Relaxed structures: Ru(0001) on HfO2(210) (polar orthorhombic hafnia structure)

The metal film is strained to fit the substrate, and the learned potential PET-MAD placed it. DFT then relaxed the substrate's upper half and the film's two nearest planes, with the rest of the film rigid.

The substrate's slab alone (32 Hf and 64 O atoms), relaxed in r2SCAN+rVV10:
96
Lattice="0 -10.0897 0 11.3171 -5.0449 0 0 0 27.9723" pbc="T T F"
O 10.199 -14.251 5.508
O 10.199 -9.206 5.508
O 4.4 -8.933 5.5
O 4.4 -3.888 5.5
Hf 5.941 -9.956 6.146
Hf 5.941 -4.911 6.146
O 7.528 -8.741 6.277
Hf 0.212 -8.022 6.302
O 7.528 -3.696 6.277
Hf 0.212 -2.978 6.302
O 7.642 -11.219 6.505
O 1.828 -9.152 6.467
O 7.642 -6.174 6.505
O 1.828 -4.107 6.467
O 1.839 -6.641 6.583
O 1.839 -1.596 6.583
O 5.185 -11.697 6.861
Hf 3.475 -7.803 6.874
O 5.185 -6.652 6.861
Hf 3.475 -2.758 6.874
Hf 9.126 -9.978 7.008
Hf 9.126 -4.933 7.008
O 10.366 -11.705 7.223
O 10.366 -6.66 7.223
Hf 7.016 -12.53 7.928
Hf 7.016 -7.485 7.928
O 11.048 -14.156 8.012
O 5.681 -9.193 7.959
O 11.048 -9.111 8.012
O 5.681 -4.148 7.959
Hf 1.586 -10.247 8.193
Hf 1.586 -5.202 8.193
O 3.173 -8.876 8.583
O 3.173 -3.831 8.583
O 8.513 -13.867 8.686
O 8.513 -8.822 8.686
O 3.252 -11.385 8.79
O 3.252 -6.34 8.79
O 8.553 -11.365 8.994
O 8.553 -6.32 8.994
Hf 10.24 -12.608 9.221
Hf 10.24 -7.563 9.221
O 0.805 -6.847 9.258
O 0.805 -1.802 9.258
O 5.848 -11.919 9.529
Hf 4.739 -10.086 9.523
O 5.848 -6.874 9.529
Hf 4.739 -5.041 9.523
O 1.339 -9.371 10.227
O 1.339 -4.326 10.227
Hf 2.493 -7.629 10.269
Hf 2.493 -2.584 10.269
Hf 8.379 -10.014 10.544
O 6.462 -9.358 10.54
Hf 8.379 -4.969 10.544
O 6.462 -4.313 10.54
O 10.041 -13.845 10.828
O 10.041 -8.8 10.828
O 4.003 -8.882 11.026
O 4.003 -3.837 11.026
O 10.063 -11.302 11.115
O 10.063 -6.257 11.115
O 4.078 -11.418 11.227
O 4.078 -6.373 11.227
Hf 5.686 -7.708 11.606
Hf 5.686 -2.663 11.606
O 7.538 -11.589 11.771
O 1.571 -6.665 11.828
O 7.538 -6.544 11.771
O 1.571 -1.62 11.828
Hf 0.246 -9.994 11.896
Hf 0.246 -4.949 11.896
O 8.203 -9.124 12.557
O 8.203 -4.079 12.557
Hf 9.445 -12.461 12.795
Hf 9.445 -7.416 12.795
Hf 3.793 -10.324 12.918
O 2.067 -9.167 12.906
Hf 3.793 -5.279 12.918
O 2.067 -4.122 12.906
O 5.417 -9.144 13.217
O 5.417 -4.099 13.217
O 10.926 -13.717 13.306
O 5.443 -11.655 13.33
O 10.926 -8.672 13.306
O 5.443 -6.61 13.33
O 11.06 -11.24 13.53
Hf 7.051 -10.507 13.467
O 11.06 -6.195 13.53
Hf 7.051 -5.462 13.467
Hf 1.321 -7.423 13.642
Hf 1.321 -2.378 13.642
O 8.384 -11.674 14.286
O 8.384 -6.629 14.286
O 2.856 -6.399 14.293
O 2.856 -1.354 14.293

The strained film alone (68 Ru atoms), relaxed in r2SCAN+rVV10:
68
Lattice="0 -10.0897 0 11.3171 -5.0449 0 0 0 27.9723" pbc="T T F"
Ru 10.159 -12.737 16.696
Ru 7.496 -12.144 16.696
Ru 4.833 -11.55 16.696
Ru 2.17 -10.956 16.696
Ru 9.493 -10.066 16.696
Ru 6.83 -9.473 16.696
Ru 4.168 -8.879 16.696
Ru 1.505 -8.286 16.696
Ru 8.828 -7.395 16.696
Ru 6.165 -6.802 16.696
Ru 3.502 -6.208 16.696
Ru 0.839 -5.615 16.696
Ru 10.825 -5.318 16.696
Ru 8.162 -4.725 16.696
Ru 5.499 -4.131 16.696
Ru 2.836 -3.538 16.696
Ru 0.173 -2.944 16.696
Ru 11.287 -13.851 18.698
Ru 8.625 -13.258 18.698
Ru 5.962 -12.664 18.698
Ru 10.622 -11.18 18.698
Ru 7.959 -10.587 18.698
Ru 5.296 -9.993 18.698
Ru 2.633 -9.4 18.698
Ru 9.956 -8.509 18.698
Ru 7.293 -7.916 18.698
Ru 4.63 -7.322 18.698
Ru 1.968 -6.729 18.698
Ru 9.29 -5.839 18.698
Ru 6.628 -5.245 18.698
Ru 3.965 -4.652 18.698
Ru 1.302 -4.058 18.698
Ru 3.299 -1.981 18.698
Ru 0.636 -1.387 18.698
Ru 10.154 -12.734 20.775
Ru 7.491 -12.14 20.775
Ru 4.828 -11.547 20.775
Ru 2.166 -10.953 20.775
Ru 9.488 -10.063 20.775
Ru 6.825 -9.469 20.775
Ru 4.163 -8.876 20.775
Ru 1.5 -8.282 20.775
Ru 8.823 -7.392 20.775
Ru 6.16 -6.799 20.775
Ru 3.497 -6.205 20.775
Ru 0.834 -5.612 20.775
Ru 10.82 -5.315 20.775
Ru 8.157 -4.721 20.775
Ru 5.494 -4.128 20.775
Ru 2.831 -3.534 20.775
Ru 0.168 -2.941 20.775
Ru 11.264 -13.822 22.903
Ru 8.601 -13.228 22.903
Ru 5.938 -12.635 22.903
Ru 10.598 -11.151 22.903
Ru 7.935 -10.558 22.903
Ru 5.272 -9.964 22.903
Ru 2.609 -9.37 22.903
Ru 9.932 -8.48 22.903
Ru 7.269 -7.887 22.903
Ru 4.606 -7.293 22.903
Ru 1.944 -6.7 22.903
Ru 9.267 -5.809 22.903
Ru 6.604 -5.216 22.903
Ru 3.941 -4.622 22.903
Ru 1.278 -4.029 22.903
Ru 3.275 -1.952 22.903
Ru 0.612 -1.358 22.903
